Relaxed surfaces of Sc4Ni3Ga (Im-3m)

Miller indices refer to the conventional cell with roughly a = 6.4 Å. A slab's termination, or an adsorbate's site, needn't be the most stable one. Unless it was free, the lattice is the bulk crystal's, which may come from another functional.

A (110) slab (3 Ga, 9 Ni and 12 Sc atoms), relaxed in r2SCAN with the first 8 atoms held:
24
Lattice="5.5418 0 0 -1.8473 5.2248 0 0 0 26.2121" pbc="T T F"
Sc 0.924 1.306 11.975
Ni 3.695 1.306 11.975
Ni 0 3.919 11.975
Sc 2.771 3.919 11.975
Ga 0 0 14.237
Sc 2.771 0 14.237
Sc -0.924 2.612 14.237
Ni 1.847 2.612 14.237
Sc 0.902 1.275 7.368
Sc 2.793 3.95 7.368
Ni 3.639 1.345 7.786
Ni 0.055 3.88 7.786
Ni 0 0 9.591
Ga 1.847 2.612 9.563
Sc 2.771 0 9.747
Sc -0.924 2.612 9.747
Sc 0.932 1.319 16.503
Sc 2.762 3.906 16.503
Ni 3.694 1.307 16.577
Ni 0.001 3.918 16.577
Ni 0 0 18.424
Sc 2.771 0 18.757
Sc -0.924 2.612 18.757
Ga 1.847 2.612 18.932

A (321) slab (6 Ga, 18 Ni and 24 Sc atoms), relaxed in r2SCAN with the first 16 atoms held:
48
Lattice="5.5418 0 0 -1.8473 13.8236 0 0 0 24.3063" pbc="T T F"
Ni 1.847 5.431 10.87
Sc 4.618 5.431 10.87
Sc 0.924 12.343 10.87
Ni 3.695 12.343 10.87
Ga 0 2.962 11.726
Sc 2.771 2.962 11.726
Sc -0.924 9.874 11.726
Ni 1.847 9.874 11.726
Sc 0.924 0.494 12.581
Ni 3.695 0.494 12.581
Ni 0 7.406 12.581
Sc 2.771 7.406 12.581
Sc 0.924 4.937 13.436
Ni 3.695 4.937 13.436
Ga 0 11.849 13.436
Sc 2.771 11.849 13.436
Sc -0.607 8.52 7.48
Sc 2.931 1.756 7.558
Ni 0.141 1.178 7.858
Ni 2.098 8.128 7.933
Ga 2.102 13.039 7.996
Sc 2.894 5.764 8.255
Sc -0.683 12.703 8.299
Ni 0.065 6.202 8.605
Sc 0.745 3.502 9.023
Sc 2.617 10.409 9.054
Ni 3.55 3.432 9.373
Ni -0.16 10.242 9.38
Ni 1.971 1.008 9.857
Ga 3.784 7.933 9.852
Sc 4.681 0.932 10.055
Sc 1.005 7.885 10.149
Sc 0.912 9.311 14.222
Sc 4.592 2.454 14.291
Ni 3.689 9.493 14.351
Ni 1.863 2.389 14.516
Ni 0.232 0.007 14.946
Sc 4.384 6.933 15.09
Sc 1.121 13.774 15.214
Ga 1.507 6.871 15.633
Ni -0.012 4.32 15.71
Ni 1.791 11.181 15.667
Sc 2.684 4.435 15.994
Sc -0.948 11.429 16.054
Ni -0.1 8.921 16.375
Sc 0.796 1.829 16.755
Sc 2.675 9.045 16.814
Ga 3.579 2.084 16.927

A (211) slab (4 Ga, 12 Ni and 16 Sc atoms), relaxed in r2SCAN with the first 12 atoms held:
32
Lattice="5.5418 0 0 0 9.0497 0 0 0 25.3497" pbc="T T F"
Ni 1.847 2.262 11.369
Sc 4.618 2.262 11.369
Ni 1.847 6.787 11.369
Sc 4.618 6.787 11.369
Ni 0 0 12.675
Sc 2.771 0 12.675
Ga 0 4.525 12.675
Sc 2.771 4.525 12.675
Sc 0.924 2.262 13.981
Ni 3.695 2.262 13.981
Sc 0.924 6.787 13.981
Ni 3.695 6.787 13.981
Sc 4.993 0 7.459
Ni 2.172 0 7.986
Sc 2.877 2.386 8.729
Sc 2.877 6.664 8.729
Ni 0.075 1.974 9.03
Ni 0.075 7.076 9.03
Ga 3.846 0 9.902
Sc 0.757 4.525 9.883
Sc 1.074 0 10.203
Ni 3.553 4.525 10.248
Sc 4.476 0 15.196
Sc 4.595 4.525 15.275
Ni 1.885 4.525 15.528
Ga 1.601 0 15.666
Ni 0.084 2.393 16.304
Ni 0.084 6.657 16.304
Sc 2.795 2.256 16.604
Sc 2.795 6.794 16.604
Sc 0.79 4.525 17.815
Ga 3.573 4.525 17.907

A (111) slab (6 Ga, 18 Ni and 24 Sc atoms), relaxed in r2SCAN with the first 16 atoms held:
48
Lattice="9.0497 0 0 4.5249 7.8373 0 0 0 25.0599" pbc="T T F"
Ga 4.525 2.612 11.145
Ni 9.05 2.612 11.145
Ni 6.787 6.531 11.145
Ni 11.312 6.531 11.145
Sc 0 0 12.068
Sc 4.525 0 12.068
Sc 2.262 3.919 12.068
Sc 6.787 3.919 12.068
Ni 2.262 1.306 12.992
Ni 6.787 1.306 12.992
Ni 4.525 5.225 12.992
Ga 9.05 5.225 12.992
Sc 4.525 2.612 13.915
Sc 9.05 2.612 13.915
Sc 6.787 6.531 13.915
Sc 11.312 6.531 13.915
Ga 9.05 5.225 7.327
Ni 2.141 1.236 7.951
Ni 6.909 1.236 7.951
Ni 4.525 5.365 7.951
Ga 0 0 8.172
Sc 4.525 2.612 8.332
Sc 9.05 2.708 8.399
Sc 6.87 6.483 8.399
Sc 11.229 6.483 8.399
Ni 4.525 0.047 9.367
Ni 2.303 3.895 9.367
Ni 6.747 3.895 9.367
Sc 9.05 5.225 10.213
Sc 2.168 1.252 10.26
Sc 6.881 1.252 10.26
Sc 4.525 5.334 10.26
Ga 0 0 14.949
Ni 6.82 3.937 14.942
Ni 11.28 3.937 14.942
Ni 9.05 7.8 14.942
Sc 9.05 5.225 15.722
Sc 2.313 1.335 15.786
Sc 6.737 1.335 15.786
Sc 4.525 5.166 15.786
Ni 9.05 2.564 16.482
Ni 6.745 6.555 16.482
Ni 11.354 6.555 16.482
Ga 4.525 2.612 17.072
Sc 6.991 4.036 17.53
Sc 11.109 4.036 17.53
Sc 9.05 7.602 17.53
Sc 0 0 17.619
